Relaxed structures from a DFT study of SiH4 adsorbed on Mo(110) precovered with 2.9 (CH3)3CN per nm²

They can include metastable forms and reference structures, such as a clean host or a free molecule. Learned potentials proposed many of the starting structures, and made any amorphous part.

A slab (C20H49Mo100N5Si), relaxed in rev-vdW-DF2 with the first 50 atoms held:
175
Lattice="13.6343 0 0 -4.5448 12.8545 0 0 0 30" pbc="T T F"
Mo 0 0 6
Mo 2.727 0 6
Mo 5.454 0 6
Mo 8.181 0 6
Mo 10.907 0 6
Mo -0.909 2.571 6
Mo 1.818 2.571 6
Mo 4.545 2.571 6
Mo 7.272 2.571 6
Mo 9.998 2.571 6
Mo -1.818 5.142 6
Mo 0.909 5.142 6
Mo 3.636 5.142 6
Mo 6.363 5.142 6
Mo 9.089 5.142 6
Mo -2.727 7.713 6
Mo 0 7.713 6
Mo 2.727 7.713 6
Mo 5.454 7.713 6
Mo 8.181 7.713 6
Mo -3.636 10.284 6
Mo -0.909 10.284 6
Mo 1.818 10.284 6
Mo 4.545 10.284 6
Mo 7.272 10.284 6
Mo 0.909 1.286 8.226
Mo 3.636 1.286 8.226
Mo 6.363 1.286 8.226
Mo 9.089 1.286 8.226
Mo 11.816 1.286 8.226
Mo 0 3.856 8.226
Mo 2.727 3.856 8.226
Mo 5.454 3.856 8.226
Mo 8.181 3.856 8.226
Mo 10.907 3.856 8.226
Mo -0.909 6.427 8.226
Mo 1.818 6.427 8.226
Mo 4.545 6.427 8.226
Mo 7.272 6.427 8.226
Mo 9.999 6.427 8.226
Mo -1.818 8.998 8.226
Mo 0.909 8.998 8.226
Mo 3.636 8.998 8.226
Mo 6.363 8.998 8.226
Mo 9.089 8.998 8.226
Mo -2.727 11.569 8.226
Mo 0 11.569 8.226
Mo 2.727 11.569 8.226
Mo 5.454 11.569 8.226
Mo 8.181 11.569 8.226
Mo 2.733 0.017 10.445
Mo 8.198 0.01 10.376
Mo -1.803 5.145 10.429
Mo 3.635 5.153 10.402
Mo -0.025 7.696 10.42
Mo 8.146 7.701 10.446
Mo 1.811 10.273 10.449
Mo 7.273 10.283 10.447
Mo -4.534 12.832 10.444
Mo -0.902 2.569 10.49
Mo 1.813 2.567 10.474
Mo 4.543 2.589 10.461
Mo 7.283 2.572 10.462
Mo 10.012 2.584 10.465
Mo 0.919 5.131 10.465
Mo 6.349 5.145 10.468
Mo 9.096 5.136 10.461
Mo 2.715 7.713 10.483
Mo 5.444 7.724 10.495
Mo 10.891 7.714 10.465
Mo -3.635 10.278 10.467
Mo -0.91 10.283 10.491
Mo 4.546 10.288 10.483
Mo 6.37 12.849 10.464
Mo 0.918 12.853 10.461
Mo 3.688 1.222 12.58
Mo 11.886 1.234 12.595
Mo 6.371 1.298 12.573
Mo 9.072 1.275 12.621
Mo 5.435 3.849 12.572
Mo 2.742 3.879 12.633
Mo -0.921 6.413 12.561
Mo 1.816 6.429 12.57
Mo 7.321 6.408 12.638
Mo 10.004 6.425 12.567
Mo 9.076 8.998 12.626
Mo 0.046 11.558 12.625
Mo 5.46 11.556 12.586
Mo 8.127 11.588 12.606
Mo 2.795 11.67 12.604
Mo 0.937 1.28 12.689
Mo 10.919 3.833 12.669
Mo -0.042 3.868 12.666
Mo 8.162 3.875 12.659
Mo 4.521 6.42 12.652
Mo -1.805 8.973 12.667
Mo 0.835 8.962 12.654
Mo 6.325 8.968 12.692
Mo 3.512 9.088 12.668
Mo -2.716 11.582 12.654
N 9.531 2.837 13.935
N 1.407 2.928 13.948
N -3.226 9.997 13.933
N 1.92 10.282 13.89
N 5.937 7.293 13.955
H 11.416 1.461 15.246
H 8.026 10.368 15.151
H 0.087 11.717 15.21
H 8.966 11.878 15.289
H 3.24 1.536 15.381
C 9.627 2.704 15.42
C 1.566 2.935 15.437
H 3.735 3.25 15.422
H 4.077 5.903 15.425
C 5.846 7.169 15.446
C -3.451 10.084 15.41
C 1.835 10.401 15.388
H 9.909 0.537 15.461
H 1.952 5.084 15.535
H 6.342 5.056 15.498
H 3.711 7.64 15.49
H 9.375 8.053 15.485
H 0.149 9.014 15.494
H 1.624 12.568 15.483
H 7.732 1.65 15.616
H 11.332 4.058 15.593
H 7.764 6.13 15.574
H 3.74 11.434 15.607
H -2.208 11.859 15.627
H 0.748 0.931 15.659
H 0.239 4.646 15.71
H 9.749 4.859 15.736
H 1.726 8.249 15.745
H 5.863 9.344 15.671
H 3.858 9.666 15.701
C 8.874 10.844 15.668
C 10.442 1.452 15.77
C 2.998 2.528 15.81
H 7.592 3.417 15.759
H -2.527 8.162 15.84
C 1.05 11.668 15.75
H -0.449 2.24 15.852
C 6.722 6.002 15.913
C 4.401 6.867 15.856
C 8.221 2.553 16.016
C 10.311 3.95 16
C 1.266 4.343 15.973
H 7.422 8.55 15.981
C 10.139 8.665 15.993
C 1.14 9.155 15.956
H -1.365 10.322 15.956
C 3.239 10.526 15.982
C 0.585 1.942 16.066
C 6.339 8.455 16.111
C -2.313 10.858 16.077
H 8.638 10.898 16.744
H 0.826 11.695 16.83
H 10.64 1.398 16.854
H 3.111 2.462 16.904
H 6.718 5.934 17.014
H 4.312 6.804 16.953
H 1.011 9.243 17.047
H 8.277 2.471 17.113
H 10.378 3.881 17.098
H 1.371 4.366 17.07
H 9.918 8.69 17.072
H 3.189 10.574 17.082
H 0.72 1.903 17.159
H 6.124 8.44 17.192
H -2.51 10.978 17.155
H 12.444 2.32 19.277
H 10.066 2.502 19.749
Si 11.432 2.834 20.244
H 11.567 4.312 20.364
H 11.646 2.202 21.575

A slab (C20H49Mo100N5Si), relaxed in rev-vdW-DF2 with the first 50 atoms held:
175
Lattice="13.6343 0 0 -4.5448 12.8545 0 0 0 30" pbc="T T F"
Mo 0 0 6
Mo 2.727 0 6
Mo 5.454 0 6
Mo 8.181 0 6
Mo 10.907 0 6
Mo -0.909 2.571 6
Mo 1.818 2.571 6
Mo 4.545 2.571 6
Mo 7.272 2.571 6
Mo 9.998 2.571 6
Mo -1.818 5.142 6
Mo 0.909 5.142 6
Mo 3.636 5.142 6
Mo 6.363 5.142 6
Mo 9.089 5.142 6
Mo -2.727 7.713 6
Mo 0 7.713 6
Mo 2.727 7.713 6
Mo 5.454 7.713 6
Mo 8.181 7.713 6
Mo -3.636 10.284 6
Mo -0.909 10.284 6
Mo 1.818 10.284 6
Mo 4.545 10.284 6
Mo 7.272 10.284 6
Mo 0.909 1.286 8.226
Mo 3.636 1.286 8.226
Mo 6.363 1.286 8.226
Mo 9.089 1.286 8.226
Mo 11.816 1.286 8.226
Mo 0 3.856 8.226
Mo 2.727 3.856 8.226
Mo 5.454 3.856 8.226
Mo 8.181 3.856 8.226
Mo 10.907 3.856 8.226
Mo -0.909 6.427 8.226
Mo 1.818 6.427 8.226
Mo 4.545 6.427 8.226
Mo 7.272 6.427 8.226
Mo 9.999 6.427 8.226
Mo -1.818 8.998 8.226
Mo 0.909 8.998 8.226
Mo 3.636 8.998 8.226
Mo 6.363 8.998 8.226
Mo 9.089 8.998 8.226
Mo -2.727 11.569 8.226
Mo 0 11.569 8.226
Mo 2.727 11.569 8.226
Mo 5.454 11.569 8.226
Mo 8.181 11.569 8.226
Mo 1.821 2.583 10.401
Mo 10.014 2.576 10.428
Mo 6.334 5.129 10.444
Mo 11.794 5.134 10.427
Mo 5.459 7.713 10.445
Mo -3.641 10.308 10.437
Mo 1.824 10.285 10.386
Mo 7.278 10.264 10.444
Mo 2.725 0.02 10.461
Mo 8.189 0.01 10.466
Mo 10.911 -0.001 10.489
Mo 13.626 0 10.471
Mo -0.9 2.565 10.466
Mo 4.537 2.57 10.468
Mo 7.282 2.562 10.461
Mo 0.903 5.14 10.483
Mo 9.076 5.146 10.465
Mo 3.635 5.15 10.486
Mo -0.002 7.697 10.468
Mo 2.73 7.713 10.485
Mo 8.18 7.707 10.468
Mo 10.902 7.716 10.487
Mo -0.903 10.286 10.463
Mo 4.545 10.279 10.466
Mo 0.921 12.85 10.465
Mo 0.924 1.316 12.631
Mo 3.619 1.27 12.573
Mo 5.507 3.83 12.629
Mo 0.002 3.866 12.564
Mo 8.192 3.859 12.563
Mo 10.901 3.862 12.561
Mo 7.266 6.428 12.628
Mo -1.861 9.048 12.602
Mo 3.632 8.977 12.579
Mo 6.308 9.02 12.6
Mo 0.947 9.05 12.625
Mo -2.691 11.523 12.588
Mo 2.69 11.544 12.624
Mo 5.515 11.521 12.591
Mo 0.007 11.563 12.578
Mo 6.348 1.291 12.661
Mo 9.103 1.266 12.666
Mo 11.776 1.308 12.658
Mo 2.711 3.841 12.654
Mo -0.956 6.441 12.663
Mo 4.524 6.396 12.684
Mo 10.027 6.416 12.67
Mo 1.75 6.468 12.69
Mo 9.085 9.017 12.66
Mo 8.194 11.575 12.688
N 7.73 0.25 13.93
N 13.225 0.364 13.946
N 4.134 4.722 13.949
N 8.596 7.428 13.94
N 0.333 7.533 13.94
H -1.63 8.955 15.056
H 6.262 7.883 15.2
H 5.058 11.639 15.197
C 7.86 0.095 15.412
C 13.368 0.393 15.435
C 4.095 4.617 15.441
C 8.407 7.501 15.422
C 0.137 7.711 15.413
H 7.266 9.344 15.375
H -0.135 9.875 15.387
H 3.516 10.773 15.412
H -3.196 11.782 15.412
H 1.912 0.619 15.452
H 9.603 1.406 15.504
H 0.218 2.522 15.499
H 4.654 2.521 15.52
H 2.379 3.287 15.51
H 6.046 3.637 15.516
H 1.95 5.01 15.508
H 7.547 5.491 15.471
H -1.55 6.321 15.48
H 4.086 6.8 15.602
H 9.715 9.229 15.642
H 1.383 11.975 15.647
H 12.119 2.17 15.666
C 7.135 8.305 15.725
H 2.024 8.761 15.677
C -0.699 8.971 15.66
H 7.932 11.281 15.71
C 4.086 11.662 15.729
H 5.869 0.89 15.812
H 8.057 2.236 15.804
H 9.284 5.549 15.813
H 0.013 5.567 15.835
H 6.774 12.635 15.799
C -3.403 12.784 15.833
C -0.507 1.822 15.944
C 5.022 3.487 15.899
C 2.673 4.278 15.896
H 5.654 6.032 15.921
H 10.515 7.656 15.909
C 8.613 1.304 15.985
C 8.33 6.074 15.983
C -0.582 6.479 15.986
H 2.118 7.012 15.985
C 1.92 12.851 16.042
C 4.574 5.929 16.066
C 1.489 7.899 16.107
C 9.59 8.221 16.072
C 7.788 12.313 16.068
H -1.005 9.048 16.717
H 6.915 8.331 16.804
H 4.294 11.582 16.808
H -3.31 12.72 16.929
H -0.41 1.86 17.041
H 5.064 3.444 17
H 2.605 4.258 16.996
H 8.768 1.187 17.07
H 4.371 5.946 17.149
H 8.12 6.086 17.064
H -0.765 6.604 17.066
H 2 12.755 17.137
H 1.344 8.074 17.186
H 9.426 8.322 17.158
H 7.879 12.319 17.166
H 9.454 6.061 19.493
H 8.016 8.02 19.497
Si 8.958 7.202 20.31
H 10.108 8.047 20.732
H 8.253 6.687 21.515
